AgInS (Ima2)

This crystal was modelled from AgAuS (P21/m; itself a constructed crystal) by rearranging the Ag and Au atoms into a pattern of space group P1, then replacing Au by In.

VASP relaxed the cell in r2SCAN+D3(BJ), with PBE PAW potentials (S, Ag, In_d), a 500 eV cutoff, Gaussian smearing of 0.1 eV. A copy was also relaxed with rev-vdW-DF2 (VASP).

Computing times, on virtual CPUs of a shared Intel Xeon server
Method | k-points | One run
r2SCAN+D3(BJ) (VASP) | 6×6×6 | 4 min on 16 CPUs
rev-vdW-DF2 (VASP) | 6×6×6 | 2.5 min on 12 CPUs
One run is the wall time to compute the 12-atom cell from scratch, at fixed geometry with those k-points, plus any analysis of its bands, orbitals and charges, which differs between methods.

An atom moved by 1.3 Å as the cell relaxed, so its bonds may not be those that it was built with. The cell's proportions changed by 54% as it relaxed. A machine-learned potential finds that this structure, once disturbed, distorts and gains at least 52 meV per atom. The formation energy's elemental references include the S8 molecule. Optical values are for the mean permittivity over polarisations, from direct transitions, broadened by 0.1 eV or more, and lack excitons, local fields and phonons. They have a k-mesh of their own (8×8×8), which can leave them a few per cent off. In tests on known crystals, the index and extinction at 193 nm were typically 0.1 off, and at times 0.6.

Property | r2SCAN+D3(BJ) | rev-vdW-DF2
Formation energy (eV/atom) | −0.188 | −0.156
Volume per atom (Å³) | 24.65 | 26.18
Reflectance at 589 nm (%) | 40.7 | 41.0
Refractive index at 589 nm | 3.21 | 3.14
Extinction coefficient at 193 nm | 1.69 | 1.72

It has no band gap in r2SCAN+D3(BJ).

The crystal is orthorhombic (Ima2). Its primitive cell in extended XYZ format, in Å:
12
Lattice="-4.3106 -1.588 6.0751 4.094 6.2677 -1.402 -3.9379 6.2721 -1.7788" pbc="T T T"
S -2.227 10.15 -0.899
S -2.908 5.161 -0.619
S -1.889 6.22 3.053
S -5.181 7.502 1.616
Ag -4.27 1.571 5.256
Ag -0.619 4.853 4.481
Ag -3.627 8.785 0.404
Ag -0.068 5.499 1.517
In 0.1 9.051 -2.032
In -0.323 5.998 -1.337
In -3.749 2.07 2.438
In -4.102 5.123 1.707